Relaxed structures: Pm-3m CoGa(110) on Fd-3m C(110)

3 cells of CoGa(110) on 4 of C(110), with [1-11] along [1-10]; the film is strained by +2.5% and +2.5% in the plane and −1.7% along its normal. The learned potential PET-MAD placed the film on the substrate, for up to three pairs of terminations. DFT then relaxed up to 6 Å on each side of the interface, with the rest of the substrate held and the rest of the film rigid, and the same atoms of each slab alone.

The interface (88 C, 18 Co, 18 Ga and 8 H atoms), relaxed in r2SCAN+rVV10:
132
Lattice="5.0329 0 0 0 7.1176 0 0 0 38.4" pbc="T T F"
H 2.515 1.197 6.628
H 5.032 1.197 6.628
H 1.258 3.25 6.629
H 3.774 3.25 6.629
H 2.515 4.755 6.628
H 5.032 4.755 6.628
H 1.258 6.809 6.629
H 3.774 6.809 6.629
C 0 1.797 7.54
C 2.516 1.797 7.54
C 1.258 2.65 7.54
C 3.775 2.65 7.54
C 0 5.356 7.54
C 2.516 5.356 7.54
C 1.258 6.209 7.54
C 3.775 6.209 7.54
C 1.258 0.003 8.768
C 3.774 0.003 8.768
C 0 0.886 8.769
C 2.516 0.886 8.769
C 1.258 3.561 8.768
C 3.774 3.561 8.768
C 0 4.444 8.769
C 2.516 4.444 8.769
C 0 1.778 10.024
C 2.517 1.778 10.024
C 1.258 2.669 10.024
C 3.774 2.669 10.024
C 0 5.337 10.024
C 2.517 5.337 10.024
C 1.258 6.228 10.024
C 3.774 6.228 10.024
C 1.258 0 11.279
C 3.775 0 11.279
C 0 0.89 11.279
C 2.517 0.89 11.279
C 1.258 3.559 11.279
C 3.775 3.559 11.279
C 0 4.449 11.279
C 2.517 4.449 11.279
C 0 1.779 12.537
C 2.517 1.779 12.537
C 1.258 2.669 12.537
C 3.775 2.669 12.537
C 0 5.338 12.537
C 2.517 5.338 12.537
C 1.258 6.228 12.537
C 3.775 6.228 12.537
C 1.258 0 13.795
C 3.775 0 13.795
C 0 0.89 13.795
C 2.517 0.89 13.795
C 1.258 3.559 13.795
C 3.775 3.559 13.795
C 0 4.449 13.795
C 2.517 4.449 13.795
C 0 1.779 15.053
C 2.517 1.779 15.053
C 1.258 2.669 15.053
C 3.775 2.669 15.053
C 0 5.338 15.053
C 2.517 5.338 15.053
C 1.258 6.228 15.053
C 3.775 6.228 15.053
C 1.258 0 16.312
C 3.775 0 16.312
C 0 0.89 16.312
C 2.517 0.89 16.312
C 1.258 3.559 16.312
C 3.775 3.559 16.312
C 0 4.449 16.312
C 2.517 4.449 16.312
C 2.516 1.786 17.572
C 5.028 1.785 17.561
C 1.256 2.668 17.567
C 3.772 2.672 17.574
C 0.002 5.329 17.573
C 2.517 5.331 17.577
C 1.26 6.216 17.56
C 3.776 6.213 17.568
C 1.253 0.012 18.79
C 3.772 0.02 18.818
C 0.004 0.871 18.79
C 2.516 0.864 18.821
C 1.259 3.564 18.855
C 3.785 3.564 18.861
C 2.502 4.435 18.862
C 5.03 4.432 18.858
C 0.052 1.72 20.028
C 2.551 1.806 20.016
C 1.287 2.583 20.016
C 3.818 2.599 20.043
C 2.472 5.406 20.04
C 4.998 5.422 20.012
C 3.736 6.199 20.013
C 1.202 6.282 20.029
Co 0.624 0.445 21.651
Ga 3.139 0.449 21.824
Co 2.136 2.611 21.783
Co 4.134 5.403 21.779
Ga 4.68 2.975 21.914
Ga 1.594 5.041 21.916
Ga 1.409 1.593 23.796
Co 3.942 1.644 23.775
Co 0.62 4.006 23.807
Ga 3.137 4.006 23.801
Co 2.334 6.37 23.774
Ga 4.865 6.419 23.795
Co 0.621 0.448 25.764
Ga 3.137 0.448 25.759
Co 2.287 2.817 25.751
Ga 4.806 2.816 25.766
Ga 1.469 5.197 25.766
Co 3.988 5.197 25.751
Ga 1.46 1.635 27.735
Co 3.976 1.634 27.718
Co 0.621 4.006 27.718
Ga 3.138 4.007 27.735
Co 2.298 6.379 27.718
Ga 4.815 6.38 27.735
Co 0.62 0.447 29.66
Ga 3.137 0.448 29.697
Co 2.297 2.819 29.66
Ga 4.814 2.821 29.697
Ga 1.459 5.193 29.697
Co 3.975 5.192 29.66
Co 3.976 1.633 31.556
Co 0.621 4.006 31.556
Co 2.299 6.378 31.556
Ga 1.46 1.633 31.803
Ga 3.137 4.006 31.803
Ga 4.815 6.378 31.803

The strained slab of Pm-3m CoGa(110) alone (18 Co and 18 Ga atoms), relaxed in r2SCAN+rVV10:
36
Lattice="5.0329 0 0 0 7.1176 0 0 0 24" pbc="T T F"
Ga 3.135 0.447 6.906
Ga 4.813 2.82 6.906
Ga 1.457 5.193 6.906
Co 0.619 0.447 7.171
Co 2.296 2.82 7.171
Co 3.974 5.192 7.171
Ga 1.457 1.634 9.035
Ga 3.134 4.006 9.035
Ga 4.812 6.379 9.035
Co 3.973 1.633 9.064
Co 0.618 4.006 9.064
Co 2.296 6.379 9.064
Co 0.618 0.447 11.018
Ga 3.135 0.447 11.002
Co 2.296 2.82 11.018
Ga 4.812 2.82 11.002
Ga 1.457 5.192 11.002
Co 3.973 5.192 11.018
Ga 1.457 1.634 12.988
Co 3.974 1.633 12.97
Co 0.618 4.005 12.97
Ga 3.135 4.006 12.988
Co 2.296 6.378 12.97
Ga 4.813 6.379 12.988
Co 0.617 0.446 14.912
Ga 3.134 0.447 14.95
Co 2.295 2.818 14.912
Ga 4.812 2.82 14.95
Ga 1.457 5.192 14.95
Co 3.972 5.191 14.912
Co 3.974 1.632 16.809
Co 0.619 4.005 16.809
Co 2.296 6.377 16.809
Ga 1.457 1.632 17.056
Ga 3.135 4.005 17.056
Ga 4.812 6.377 17.056
